Relaxed structures from a DFT study of an O vacancy holding one H in amorphous In-Ga-Zn oxide (In:Ga:Zn = 1:3:6)

They can include metastable forms and reference structures, such as a clean host or a free molecule. Learned potentials proposed many of the starting structures, and made any amorphous part.

A periodic cell (Ga21HIn7O83Zn42, charge +1), relaxed in r2SCAN:
154
Lattice="12.3828 0 0 0 12.3828 0 0 0 12.3828" pbc="T T T"
Zn 0.33 3.787 0.217
O 10.747 3.904 0.222
O 0.238 1.886 0.41
O 9.821 0.524 0.534
O 3.842 2.993 0.592
O 2.968 5.527 0.604
O 0.676 7.606 0.584
Zn 10.493 8.537 0.738
O 11.715 10.072 0.695
Ga 5.116 1.692 0.808
Ga 1.101 9.41 0.758
Ga 7.676 10.194 0.769
O 9.91 6.758 0.948
O 6.893 2.132 1.119
O 2.401 0.006 1.154
Zn 11.103 11.803 1.242
Zn 7.479 3.95 1.313
Zn 4.662 6.066 1.344
Ga 5.426 8.75 1.26
Zn 8.202 0.642 1.57
Ga 1.183 1.216 1.782
O 7.215 8.402 1.782
Zn 2.496 4.19 1.978
O 0.358 4.919 2.01
Zn 8.264 6.611 1.985
Zn 10.834 4.308 2.126
O 6.25 5.261 2.156
Ga 0.406 6.754 2.201
O 1.949 9.722 2.295
O 7.877 11.213 2.286
O 4.821 10.196 2.47
Zn 3.751 11.781 2.479
O 12.277 0.108 2.646
O 4.761 1.134 2.55
O 8.953 4.395 2.55
O 4.686 7.591 2.586
O 1.849 2.561 2.929
O 11.457 7.727 3.127
Zn 3.289 8.743 3.354
Zn 1.117 11.094 3.361
O 8.467 1.496 3.515
Zn 6.486 1.591 3.484
O 1.701 7.184 3.467
Zn 6.414 10.758 3.485
O 3.605 4.627 3.563
Zn 3.721 2.327 3.736
O 11.059 2.937 3.725
Zn 6.458 7.764 3.724
Ga 5.468 4.821 3.756
Ga 9.171 3.156 3.924
O 8.357 6.995 3.933
O 2.575 12.133 4.041
Zn 11.374 1.019 4.124
Zn 0.564 3.253 4.328
Ga 10.113 7.403 4.321
O 5.661 3.123 4.398
Zn 2.356 5.766 4.538
Zn 0.519 8.389 4.471
O 6.464 12.358 4.638
O 0.215 10.24 4.788
O 6.565 9.333 4.874
O 6.005 6.087 5.002
Zn 8.345 12.365 5.029
O 10.266 12.208 5.11
O 3.203 9.152 5.249
O 0.535 1.528 5.433
O 8.395 3.764 5.42
O 9.962 8.978 5.365
O 10.304 5.983 5.469
Ga 10.963 10.568 5.452
Ga 2.181 0.627 5.553
O 3.736 1.661 5.646
O 1.131 4.564 5.622
In 8.072 5.8 5.8
Zn 4.949 9.528 5.948
Zn 5.275 0.367 6.08
Zn 8.12 9.312 6.066
Zn 5.031 3.081 6.261
O 2.927 6.374 6.3
O 0.296 7.728 6.331
Zn 4.84 6.351 6.515
In 11.902 5.649 6.778
O 8.381 11.196 6.768
In 2.29 8.271 6.899
O 6.287 1.831 7.142
Zn 7.96 2.948 7.099
O 7.882 7.596 7.105
O 5.195 11.107 7.119
Zn 12.277 2.127 7.166
Ga 2.396 4.707 7.221
Zn 11.027 8.491 7.215
O 11.248 10.409 7.306
O 2.141 12.35 7.302
O 4.327 4.485 7.352
O 4.927 8.096 7.395
O 7.476 4.875 7.72
Zn 9.93 12.213 7.661
O 11.39 3.726 7.841
Zn 0.608 11.141 7.764
O 9.275 1.734 7.858
O 1.756 2.993 8.039
O 10.655 6.86 8.148
Zn 6.948 11.113 8.059
O 11.879 0.471 8.193
O 1.151 5.638 8.251
Ga 6.52 8.001 8.325
O 2.091 9.806 8.318
Zn 3.719 11.255 8.344
Ga 2.486 1.413 8.537
Zn 8.889 5.995 8.657
O 4.173 0.913 8.821
Ga 5.863 1.535 8.944
Zn 5.723 4.703 8.876
Ga 10.092 2.798 9.111
O 7.23 9.489 9.163
In 0.372 4.163 9.52
O 6.004 6.722 9.584
O 6.712 12.376 9.61
O 9.387 11.477 9.692
O 6.24 3.058 9.813
O 9.433 4.417 9.781
Zn 11.572 7.368 9.782
H 10.303 11.562 10.045
Ga 12.22 0.568 10.081
O 1.709 0.791 10.104
O 11.156 9.156 10.119
O 11.613 2.378 10.196
In 9.036 9.227 10.196
Zn 2.682 9.326 10.161
O 4.07 10.8 10.278
O 4.292 4.954 10.366
O 8.786 7.102 10.391
O 2.779 7.483 10.569
Ga 8.313 0.292 10.713
O 8.999 1.956 10.686
Zn 7.817 3.533 10.732
Ga 4.436 6.766 10.656
O 11.997 5.862 10.794
Zn 12.02 10.648 11.027
O 1.602 4.198 11.208
Ga 5.719 11.387 11.194
Zn 7.112 6.681 11.364
O 1.589 10.235 11.539
In 2.788 12.116 11.534
In 9.938 5.549 11.598
Zn 1.483 6.385 11.624
Ga 3.387 4.154 11.684
O 4.747 0.432 11.911
O 7.822 4.969 12.045
O 7.404 11.875 12.039
Zn 10.631 2.036 12.098
O 5.386 7.182 12.223
O 9.104 9.566 12.224
O 5.98 9.861 12.261

A periodic cell (Ga21HIn7O83Zn42, charge +1), relaxed in HSE06:
154
Lattice="12.3828 0 0 0 12.3828 0 0 0 12.3828" pbc="T T T"
Zn 0.321 3.787 0.198
O 10.741 3.899 0.222
O 0.238 1.89 0.416
O 9.828 0.528 0.554
O 3.836 2.996 0.588
O 2.974 5.528 0.597
O 0.683 7.605 0.59
Zn 10.482 8.55 0.708
O 11.716 10.073 0.7
Ga 5.106 1.697 0.816
Ga 1.098 9.408 0.759
Ga 7.67 10.216 0.76
O 9.899 6.772 0.916
O 2.393 0.01 1.149
O 6.877 2.136 1.143
Zn 7.475 3.961 1.322
Zn 4.668 6.086 1.334
Ga 5.436 8.765 1.266
Zn 11.114 11.809 1.254
Zn 8.207 0.654 1.574
Ga 1.187 1.224 1.783
O 7.216 8.414 1.788
Zn 2.504 4.198 1.984
O 0.367 4.913 1.994
Zn 8.284 6.645 1.984
Zn 10.845 4.27 2.128
O 6.233 5.255 2.159
Ga 0.41 6.742 2.196
O 1.946 9.727 2.288
O 7.871 11.221 2.276
O 8.962 4.385 2.549
O 4.818 10.205 2.462
Zn 3.74 11.787 2.484
O 4.751 1.135 2.55
O 4.688 7.606 2.576
O 12.286 0.12 2.65
O 1.851 2.561 2.933
O 11.447 7.676 3.133
Zn 3.286 8.75 3.347
Zn 1.118 11.096 3.364
O 8.463 1.505 3.527
Zn 6.479 1.599 3.488
O 1.696 7.179 3.461
Zn 6.413 10.758 3.478
O 3.598 4.642 3.57
Zn 3.72 2.324 3.74
O 11.058 2.938 3.74
Zn 6.456 7.761 3.724
Ga 5.457 4.824 3.756
Ga 9.168 3.161 3.928
O 8.359 6.985 3.935
Zn 11.382 1.019 4.134
O 2.571 12.124 4.06
Zn 0.572 3.247 4.339
Ga 10.11 7.385 4.334
O 5.644 3.129 4.397
Zn 0.494 8.372 4.454
Zn 2.352 5.778 4.553
O 6.463 12.36 4.631
O 0.188 10.22 4.754
O 6.562 9.334 4.867
O 6.002 6.081 5.002
Zn 8.347 12.371 5.022
O 10.27 12.201 5.109
O 3.214 9.139 5.25
O 0.541 1.532 5.443
O 8.39 3.774 5.415
O 9.965 8.971 5.357
Ga 10.959 10.563 5.449
O 10.298 5.983 5.494
Ga 2.182 0.63 5.562
O 3.734 1.655 5.646
O 1.129 4.568 5.632
In 8.063 5.798 5.801
Zn 4.956 9.523 5.962
Zn 5.285 0.366 6.08
Zn 8.12 9.307 6.051
Zn 5.019 3.076 6.263
O 2.917 6.384 6.319
O 0.3 7.718 6.32
Zn 4.831 6.357 6.511
In 11.901 5.643 6.784
O 8.382 11.194 6.762
In 2.275 8.281 6.876
O 6.286 1.838 7.143
Zn 7.963 2.956 7.099
O 7.887 7.59 7.091
O 5.198 11.11 7.124
Zn 12.291 2.128 7.184
Ga 2.389 4.713 7.228
Zn 11.028 8.48 7.187
O 4.315 4.489 7.348
O 11.26 10.402 7.292
O 2.14 12.357 7.31
O 4.955 8.091 7.394
O 7.483 4.884 7.717
Zn 9.928 12.216 7.655
Zn 0.61 11.141 7.773
O 9.286 1.747 7.857
O 11.4 3.731 7.851
O 1.759 2.992 8.05
O 10.664 6.858 8.141
Zn 6.953 11.103 8.062
O 11.881 0.469 8.203
O 1.14 5.63 8.252
Ga 6.538 7.985 8.32
O 2.095 9.792 8.307
Zn 3.726 11.267 8.35
Ga 2.485 1.413 8.55
Zn 8.904 5.984 8.658
O 4.172 0.926 8.819
Ga 5.862 1.535 8.938
Zn 5.716 4.699 8.876
Ga 10.104 2.797 9.114
O 7.254 9.472 9.149
In 0.37 4.172 9.522
O 6.006 6.718 9.581
O 6.707 12.379 9.606
O 9.383 11.475 9.687
O 6.251 3.055 9.799
O 9.441 4.407 9.786
Zn 11.553 7.356 9.78
H 10.293 11.563 10.034
Ga 12.225 0.576 10.086
O 1.716 0.78 10.111
O 11.138 9.143 10.136
O 11.623 2.384 10.194
In 9.034 9.217 10.199
Zn 2.682 9.329 10.157
O 4.066 10.813 10.287
O 4.303 4.954 10.383
O 8.797 7.096 10.387
O 2.796 7.486 10.568
Ga 8.308 0.288 10.696
O 9.006 1.941 10.68
Zn 7.827 3.52 10.726
Ga 4.445 6.764 10.662
O 11.991 5.856 10.8
Zn 12.018 10.633 11.034
O 1.603 4.204 11.199
Ga 5.71 11.402 11.206
Zn 7.116 6.661 11.35
O 1.594 10.23 11.546
In 2.784 12.111 11.541
In 9.935 5.535 11.601
Zn 1.494 6.392 11.625
Ga 3.381 4.158 11.685
O 4.735 0.436 11.922
O 7.827 4.957 12.04
O 7.4 11.885 12.026
Zn 10.63 2.03 12.098
O 5.398 7.194 12.215
O 9.084 9.572 12.213
O 5.977 9.877 12.267

A periodic cell (Ga21HIn7O83Zn42, charge +1), relaxed in r2SCAN:
154
Lattice="12.3828 0 0 0 12.3828 0 0 0 12.3828" pbc="T T T"
O 10.742 3.891 0.226
Zn 0.295 4.074 0.167
O 0.428 1.993 0.469
O 2.867 5.512 0.486
O 3.921 3.078 0.62
O 0.652 7.684 0.629
O 9.899 0.684 0.711
Zn 10.516 8.52 0.663
O 11.695 10.094 0.703
Ga 7.686 10.202 0.744
Ga 5.118 1.691 0.799
Ga 1.094 9.493 0.768
O 9.964 6.73 0.953
O 2.45 0.037 1.09
O 6.889 2.133 1.126
Ga 5.426 8.737 1.246
Zn 11.092 11.8 1.223
Zn 7.439 3.963 1.306
Zn 4.6 6.05 1.294
Zn 8.181 0.639 1.546
O 7.203 8.359 1.782
Ga 1.304 1.167 1.918
Zn 2.54 4.173 1.94
O 0.32 4.969 1.989
Zn 8.305 6.63 1.986
Zn 10.805 4.324 2.135
O 6.193 5.252 2.119
Ga 0.376 6.799 2.228
O 1.964 9.796 2.3
O 7.869 11.207 2.266
Zn 3.739 11.727 2.442
O 4.761 1.087 2.525
O 8.923 4.404 2.544
O 4.637 7.577 2.53
O 4.827 10.171 2.482
O 12.298 0.133 2.614
O 1.873 2.605 2.957
O 11.447 7.738 3.184
Zn 3.277 8.739 3.345
Zn 1.056 11.073 3.416
O 8.447 1.491 3.53
Zn 6.479 1.571 3.475
O 3.582 4.721 3.504
O 1.686 7.224 3.479
Zn 6.428 10.743 3.482
Zn 3.73 2.254 3.735
O 11.043 2.947 3.709
Ga 5.434 4.819 3.724
Zn 6.452 7.734 3.696
Ga 9.141 3.15 3.91
O 8.364 6.971 3.941
O 2.478 12.275 3.918
Zn 11.325 1.018 4.075
Zn 0.538 3.252 4.347
O 5.591 3.107 4.356
Ga 10.109 7.375 4.366
Zn 2.334 5.783 4.532
Zn 0.499 8.383 4.535
O 6.461 12.342 4.636
O 6.569 9.298 4.854
O 0.234 10.242 4.886
O 10.249 12.119 4.949
O 5.999 6.068 4.977
Zn 8.348 12.34 5.04
O 3.205 9.17 5.241
O 0.497 1.518 5.411
O 8.353 3.738 5.409
O 9.976 8.933 5.419
Ga 2.153 0.629 5.539
O 10.301 5.946 5.505
Ga 10.938 10.55 5.497
O 3.737 1.612 5.646
O 1.124 4.566 5.619
In 8.057 5.769 5.806
Zn 4.965 9.51 5.936
Zn 5.294 0.336 6.096
Zn 8.114 9.279 6.062
Zn 5.025 3.047 6.244
O 2.919 6.36 6.3
O 0.311 7.7 6.38
Zn 4.835 6.327 6.49
O 8.397 11.158 6.743
In 11.907 5.616 6.808
In 2.323 8.264 6.902
Zn 12.219 2.074 7.145
Zn 7.972 2.9 7.097
O 7.876 7.555 7.099
O 5.222 11.074 7.117
O 6.274 1.818 7.153
Ga 2.4 4.685 7.213
O 4.329 4.464 7.32
Zn 11.036 8.445 7.267
O 11.24 10.362 7.345
O 2.13 12.322 7.271
O 4.915 8.066 7.378
O 7.493 4.834 7.733
Zn 0.615 11.097 7.738
O 9.293 1.69 7.845
O 11.399 3.682 7.872
Zn 9.909 12.071 7.872
O 1.76 2.953 7.994
Zn 6.991 11.066 8.074
O 11.888 0.427 8.168
O 10.685 6.803 8.205
O 1.159 5.584 8.278
Ga 6.51 7.969 8.314
O 2.117 9.804 8.307
Zn 3.746 11.231 8.329
Ga 2.45 1.369 8.535
Zn 8.883 5.973 8.675
O 4.142 0.881 8.818
Zn 5.715 4.672 8.853
Ga 5.833 1.51 8.954
Ga 10.081 2.762 9.107
O 7.207 9.435 9.166
In 0.435 4.054 9.514
O 6 6.67 9.559
O 6.673 12.344 9.596
O 9.395 11.367 9.662
O 6.193 3.041 9.825
O 9.446 4.384 9.806
Zn 11.636 7.24 9.832
Ga 12.153 0.46 10.043
O 1.669 0.787 10.122
O 11.576 2.293 10.225
O 11.205 9.01 10.229
Zn 2.678 9.342 10.156
In 9.084 9.283 10.156
O 4.21 4.937 10.296
O 4.102 10.779 10.267
O 8.797 7.099 10.394
O 2.791 7.496 10.525
Ga 8.374 0.167 10.593
Ga 4.431 6.734 10.616
O 8.946 1.899 10.654
Zn 7.786 3.49 10.729
O 12.157 5.759 10.903
Zn 11.908 10.638 10.982
O 1.618 3.713 11.179
Ga 5.757 11.401 11.182
Zn 7.111 6.691 11.344
O 1.601 10.242 11.536
In 2.824 12.078 11.475
Ga 3.349 4.096 11.617
In 9.899 5.535 11.6
Zn 1.529 6.557 11.681
O 4.768 0.453 11.874
Zn 10.501 2.083 12.006
O 7.804 4.953 12.024
O 7.465 11.879 12.019
H 0.984 1.93 12.056
O 5.365 7.161 12.187
O 9.086 9.511 12.216
O 5.98 9.878 12.273

A periodic cell (Ga21HIn7O83Zn42, charge +1), relaxed in HSE06:
154
Lattice="12.3828 0 0 0 12.3828 0 0 0 12.3828" pbc="T T T"
Zn 0.274 4.129 0.124
O 10.732 3.884 0.215
Zn 10.653 8.554 0.266
O 0.409 1.999 0.458
O 2.848 5.515 0.476
O 3.874 3.066 0.621
O 0.647 7.721 0.629
O 9.895 0.682 0.71
O 11.733 10.171 0.681
Ga 7.667 10.269 0.734
Ga 5.122 1.729 0.813
O 10.054 6.812 0.834
Ga 1.105 9.53 0.777
O 2.429 0.032 1.099
O 6.886 2.175 1.13
Ga 5.411 8.782 1.243
Zn 4.591 6.075 1.257
Zn 11.085 11.825 1.286
Zn 7.457 4.037 1.359
Zn 8.18 0.692 1.552
O 7.185 8.459 1.806
Ga 1.285 1.181 1.895
Zn 8.519 7.051 1.908
Zn 2.542 4.171 1.95
O 0.322 4.97 1.958
Zn 10.835 4.24 2.141
O 6.053 5.151 2.097
Ga 0.357 6.798 2.206
O 1.953 9.796 2.317
O 7.852 11.254 2.257
O 4.755 1.113 2.53
O 4.644 7.594 2.502
O 4.812 10.189 2.477
Zn 3.739 11.759 2.457
O 12.314 0.145 2.644
O 8.971 4.334 2.556
O 1.861 2.585 2.959
O 11.449 7.656 3.232
Zn 3.273 8.735 3.335
O 1.686 7.21 3.447
Zn 1.074 11.082 3.442
Zn 6.469 1.57 3.502
Zn 6.428 10.733 3.471
O 8.44 1.474 3.56
O 3.53 4.667 3.565
O 11.061 2.919 3.748
Ga 5.384 4.788 3.726
Zn 6.438 7.698 3.686
Zn 3.72 2.262 3.754
Ga 9.155 3.122 3.924
O 8.387 6.973 3.877
O 2.511 12.234 3.977
Zn 11.354 0.999 4.127
O 5.589 3.102 4.39
Zn 0.56 3.227 4.366
Ga 10.108 7.344 4.401
Zn 2.292 5.787 4.543
Zn 0.494 8.363 4.509
O 6.454 12.326 4.638
O 6.559 9.278 4.836
O 0.22 10.217 4.878
O 5.997 6.047 4.955
O 10.261 12.104 4.982
Zn 8.35 12.332 5.034
O 3.205 9.136 5.24
O 0.521 1.507 5.44
O 8.374 3.733 5.415
O 9.976 8.923 5.422
Ga 10.943 10.534 5.516
Ga 2.17 0.62 5.568
O 1.102 4.561 5.64
O 10.264 5.955 5.577
O 3.736 1.611 5.664
In 8.037 5.746 5.787
Zn 4.963 9.497 5.935
Zn 8.103 9.268 6.04
Zn 5.299 0.333 6.097
Zn 5.018 3.038 6.266
O 2.906 6.355 6.306
O 0.318 7.665 6.357
Zn 4.823 6.316 6.467
O 8.393 11.143 6.739
In 11.905 5.596 6.824
In 2.31 8.255 6.885
Zn 7.978 2.9 7.098
O 7.87 7.532 7.063
O 5.213 11.066 7.112
O 6.283 1.813 7.157
Zn 12.232 2.072 7.166
Ga 2.393 4.686 7.216
Zn 11.033 8.404 7.197
O 4.317 4.467 7.325
O 2.139 12.319 7.298
O 4.929 8.045 7.359
O 11.254 10.322 7.362
O 7.492 4.836 7.72
Zn 0.623 11.085 7.748
O 9.303 1.693 7.851
O 11.409 3.685 7.887
Zn 9.902 12.064 7.868
O 1.763 2.948 8.002
Zn 6.979 11.054 8.068
O 11.887 0.413 8.157
O 10.702 6.813 8.219
O 1.153 5.572 8.282
Ga 6.515 7.936 8.287
O 2.112 9.771 8.298
Zn 3.747 11.247 8.329
Ga 2.461 1.375 8.549
Zn 8.885 5.953 8.667
O 4.154 0.902 8.811
Zn 5.707 4.663 8.857
Ga 5.844 1.51 8.951
Ga 10.086 2.756 9.116
O 7.207 9.406 9.126
In 0.446 4.05 9.515
O 5.99 6.658 9.543
O 6.675 12.342 9.59
O 9.384 11.335 9.655
O 6.208 3.037 9.815
O 9.447 4.373 9.808
Zn 11.608 7.214 9.844
Ga 12.17 0.465 10.022
O 1.681 0.783 10.123
O 11.585 2.285 10.212
In 9.029 9.276 10.165
Zn 2.701 9.358 10.154
O 4.215 4.936 10.325
O 4.096 10.818 10.267
O 8.789 7.089 10.367
O 2.81 7.511 10.521
O 11.151 8.913 10.537
Ga 8.38 0.155 10.579
O 8.959 1.88 10.645
Ga 4.434 6.732 10.614
Zn 7.785 3.455 10.76
O 12.186 5.743 10.917
Zn 11.934 10.656 11
O 1.615 3.674 11.171
Ga 5.74 11.443 11.188
Zn 7.101 6.66 11.313
O 1.635 10.249 11.543
In 2.822 12.096 11.491
Ga 3.328 4.096 11.624
In 9.868 5.502 11.601
Zn 1.545 6.598 11.689
O 4.754 0.481 11.893
Zn 10.518 2.069 12.003
O 7.803 4.947 12.018
O 7.453 11.908 12.002
H 0.976 1.993 12.054
O 5.376 7.189 12.168
O 9.008 9.497 12.204
O 5.957 9.924 12.277

A periodic cell (Ga21HIn7O83Zn42, charge +1), relaxed in r2SCAN:
154
Lattice="12.3828 0 0 0 12.3828 0 0 0 12.3828" pbc="T T T"
H 9.448 12.189 0.087
Zn 0.297 3.774 0.197
O 10.704 3.871 0.215
O 0.155 1.871 0.469
O 3.822 2.991 0.579
O 2.972 5.546 0.582
O 0.674 7.604 0.552
O 9.886 0.417 0.707
Zn 10.514 8.519 0.664
Ga 1.126 9.407 0.704
O 11.734 10.056 0.662
Ga 7.7 10.198 0.732
Ga 5.139 1.734 0.77
O 6.928 2.194 0.932
O 9.938 6.747 0.927
O 2.447 0.056 1.131
Ga 5.443 8.781 1.226
Zn 7.487 3.997 1.313
Zn 4.673 6.093 1.303
Zn 11.303 11.729 1.395
Zn 8.037 0.698 1.602
O 7.237 8.43 1.743
Ga 1.229 1.245 1.774
Zn 2.485 4.231 1.965
O 0.352 4.92 1.977
Zn 8.291 6.666 1.957
Zn 10.828 4.321 2.11
O 6.231 5.271 2.139
Ga 0.404 6.758 2.171
O 1.967 9.722 2.248
O 7.825 11.255 2.231
O 4.825 10.217 2.433
Zn 3.803 11.831 2.443
O 4.825 1.193 2.532
O 8.956 4.418 2.555
O 4.711 7.612 2.555
O 0.012 0.127 2.713
O 1.865 2.59 2.919
O 11.462 7.707 3.119
Zn 3.293 8.737 3.316
O 1.709 7.181 3.432
Zn 1.225 11.064 3.406
O 8.423 1.534 3.464
Zn 6.408 10.763 3.471
Zn 6.468 1.617 3.594
O 3.597 4.641 3.553
Zn 3.734 2.368 3.721
O 11.057 2.931 3.712
Ga 5.453 4.854 3.742
Zn 6.457 7.764 3.708
Ga 9.171 3.166 3.914
O 8.354 6.997 3.912
O 2.659 12.142 4.047
Zn 11.396 1.031 4.141
Zn 0.563 3.26 4.317
Ga 10.116 7.383 4.309
O 5.658 3.171 4.416
Zn 2.34 5.773 4.532
Zn 0.517 8.363 4.46
O 6.471 12.35 4.655
O 6.566 9.337 4.845
O 0.23 10.218 4.766
O 10.242 12.122 4.887
O 6.004 6.101 4.994
Zn 8.351 12.317 5.041
O 3.205 9.142 5.213
O 0.549 1.532 5.423
O 8.407 3.74 5.428
O 10.299 5.954 5.445
O 9.98 8.95 5.356
Ga 10.967 10.554 5.414
Ga 2.205 0.645 5.543
O 3.746 1.693 5.63
O 1.123 4.566 5.612
In 8.072 5.784 5.791
Zn 4.947 9.53 5.923
Zn 8.129 9.288 6.038
Zn 5.263 0.375 6.09
Zn 5.026 3.11 6.272
O 2.924 6.368 6.288
O 0.305 7.713 6.321
Zn 4.839 6.347 6.513
O 8.413 11.164 6.727
In 11.893 5.637 6.767
In 2.302 8.273 6.879
O 6.28 1.848 7.125
Zn 7.982 2.929 7.116
O 7.865 7.586 7.074
O 5.199 11.103 7.093
Zn 12.281 2.114 7.165
Ga 2.394 4.713 7.22
Zn 11.04 8.485 7.207
O 11.27 10.408 7.263
O 2.156 12.354 7.282
O 4.327 4.502 7.372
O 4.912 8.098 7.374
O 7.488 4.868 7.712
O 11.375 3.707 7.827
Zn 0.629 11.135 7.751
Zn 9.965 12.069 7.844
O 9.232 1.676 7.933
O 1.751 2.996 8.023
Zn 6.974 11.074 8.017
O 10.65 6.844 8.125
O 11.914 0.461 8.186
O 1.14 5.631 8.246
Ga 6.51 8.001 8.303
O 2.11 9.809 8.293
Zn 3.742 11.257 8.337
Ga 2.464 1.409 8.535
Zn 8.884 5.992 8.666
O 4.158 0.929 8.798
Ga 5.835 1.562 8.918
Zn 5.756 4.704 8.888
Ga 10.095 2.788 9.107
O 7.19 9.477 9.153
In 0.374 4.146 9.505
O 6.643 12.369 9.543
O 6.005 6.712 9.56
O 9.389 11.394 9.608
O 6.276 3.051 9.812
O 9.41 4.386 9.787
Zn 11.56 7.338 9.77
Ga 12.213 0.539 10.078
O 1.714 0.817 10.116
O 11.196 9.121 10.109
Zn 2.683 9.333 10.143
In 9.072 9.332 10.139
O 11.625 2.373 10.183
O 4.095 10.806 10.262
Ga 8.325 0.231 10.425
O 4.303 4.952 10.368
O 8.812 7.148 10.37
O 2.781 7.48 10.544
Ga 4.44 6.769 10.636
O 9.041 1.88 10.749
Zn 7.832 3.456 10.809
O 11.988 5.829 10.785
Zn 11.929 10.681 10.966
O 1.592 4.177 11.211
Ga 5.772 11.419 11.158
Zn 7.134 6.719 11.322
O 1.609 10.252 11.512
In 2.817 12.109 11.508
In 9.925 5.538 11.575
Zn 1.479 6.383 11.594
Ga 3.38 4.159 11.674
O 4.789 0.43 11.91
O 7.552 11.909 11.945
Zn 10.644 2.01 12.037
O 7.816 4.994 12.025
O 5.397 7.224 12.192
O 9.15 9.603 12.206
O 6.017 9.912 12.239

A periodic cell (Ga21HIn7O83Zn42, charge +1), relaxed in HSE06:
154
Lattice="12.3828 0 0 0 12.3828 0 0 0 12.3828" pbc="T T T"
H 9.393 12.232 0.115
Zn 0.301 3.757 0.177
O 10.711 3.86 0.207
Zn 10.677 8.562 0.209
O 0.136 1.856 0.493
O 3.806 3.005 0.587
O 2.938 5.557 0.558
O 0.664 7.654 0.556
O 9.861 0.447 0.72
Ga 1.141 9.453 0.723
O 11.781 10.152 0.656
Ga 7.679 10.281 0.723
Ga 5.152 1.779 0.782
O 10.051 6.848 0.794
O 6.935 2.247 0.935
O 2.438 0.058 1.128
Ga 5.434 8.823 1.215
Zn 4.651 6.117 1.269
Zn 7.506 4.09 1.359
Zn 11.271 11.771 1.426
Zn 8.035 0.771 1.635
Ga 1.221 1.234 1.786
O 7.225 8.544 1.76
O 0.362 4.915 1.944
Zn 8.534 7.117 1.864
Zn 2.491 4.236 1.972
Zn 10.861 4.236 2.118
O 6.069 5.144 2.111
Ga 0.386 6.753 2.147
O 7.8 11.32 2.224
O 1.967 9.732 2.271
O 4.816 10.235 2.423
Zn 3.797 11.852 2.447
O 4.829 1.208 2.532
O 4.724 7.631 2.524
O 9.007 4.346 2.566
O 0.014 0.124 2.74
O 1.857 2.575 2.922
O 11.468 7.607 3.178
Zn 3.294 8.728 3.309
O 1.713 7.169 3.396
Zn 1.22 11.062 3.436
O 8.412 1.518 3.523
Zn 6.405 10.757 3.461
Zn 6.45 1.615 3.64
O 3.541 4.614 3.602
Zn 3.72 2.356 3.734
Ga 5.396 4.821 3.743
Zn 6.452 7.725 3.692
O 11.072 2.903 3.755
O 8.376 6.999 3.828
Ga 9.184 3.145 3.936
O 2.661 12.132 4.068
Zn 11.418 1.009 4.185
Zn 0.584 3.234 4.334
Ga 10.11 7.345 4.34
Zn 0.509 8.339 4.433
O 5.633 3.163 4.452
Zn 2.295 5.782 4.544
O 6.46 12.332 4.664
O 6.556 9.314 4.821
O 0.223 10.19 4.781
O 10.258 12.111 4.939
O 6.003 6.077 4.97
Zn 8.353 12.317 5.038
O 3.207 9.115 5.213
O 0.569 1.521 5.448
O 8.411 3.737 5.435
O 9.979 8.937 5.351
Ga 10.971 10.537 5.438
O 10.249 5.96 5.519
Ga 2.213 0.63 5.563
O 3.742 1.676 5.645
O 1.099 4.562 5.63
In 8.044 5.762 5.779
Zn 4.95 9.512 5.923
Zn 8.115 9.277 6.011
Zn 5.268 0.366 6.1
Zn 5.003 3.092 6.299
O 2.91 6.364 6.297
O 0.311 7.67 6.295
Zn 4.826 6.335 6.491
O 8.406 11.147 6.717
In 11.886 5.61 6.779
In 2.287 8.267 6.858
O 7.86 7.565 7.036
O 6.281 1.844 7.135
Zn 7.979 2.928 7.12
Zn 11.031 8.432 7.12
O 5.191 11.089 7.094
Zn 12.293 2.115 7.18
Ga 2.383 4.714 7.225
O 11.28 10.356 7.288
O 2.164 12.344 7.302
O 4.311 4.504 7.378
O 4.931 8.075 7.355
O 7.484 4.871 7.706
O 11.38 3.706 7.841
Zn 0.634 11.12 7.754
Zn 9.958 12.06 7.828
O 9.241 1.679 7.93
O 1.753 2.989 8.023
Zn 6.966 11.061 8.01
O 10.663 6.85 8.133
O 11.911 0.446 8.164
O 1.127 5.617 8.249
Ga 6.52 7.968 8.278
O 2.1 9.773 8.287
Zn 3.743 11.268 8.339
Ga 2.472 1.413 8.542
Zn 8.883 5.971 8.665
O 4.166 0.95 8.792
Ga 5.845 1.562 8.924
Zn 5.748 4.695 8.895
Ga 10.095 2.779 9.114
O 7.194 9.448 9.113
In 0.376 4.145 9.512
O 5.998 6.704 9.549
O 6.65 12.367 9.535
O 9.387 11.358 9.589
O 6.294 3.047 9.808
O 9.417 4.374 9.792
Zn 11.539 7.314 9.758
Ga 12.223 0.538 10.044
O 1.721 0.811 10.112
Zn 2.701 9.345 10.146
O 11.631 2.358 10.17
In 9.018 9.327 10.154
O 8.804 7.145 10.338
O 4.093 10.843 10.262
Ga 8.34 0.213 10.401
O 4.321 4.954 10.4
O 2.798 7.49 10.542
O 11.148 8.997 10.494
Ga 4.447 6.771 10.641
O 9.052 1.859 10.729
O 12.013 5.816 10.795
Zn 7.831 3.425 10.851
Zn 11.965 10.709 10.997
O 1.598 4.112 11.189
Ga 5.76 11.465 11.161
Zn 7.133 6.683 11.293
O 1.649 10.265 11.523
In 2.823 12.132 11.515
In 9.933 5.509 11.571
Zn 1.484 6.416 11.61
Ga 3.365 4.16 11.676
O 4.784 0.473 11.914
O 7.549 11.939 11.924
Zn 10.647 2.003 12.029
O 7.842 4.996 12.019
O 5.413 7.253 12.179
O 9.08 9.616 12.193
O 5.995 9.964 12.239
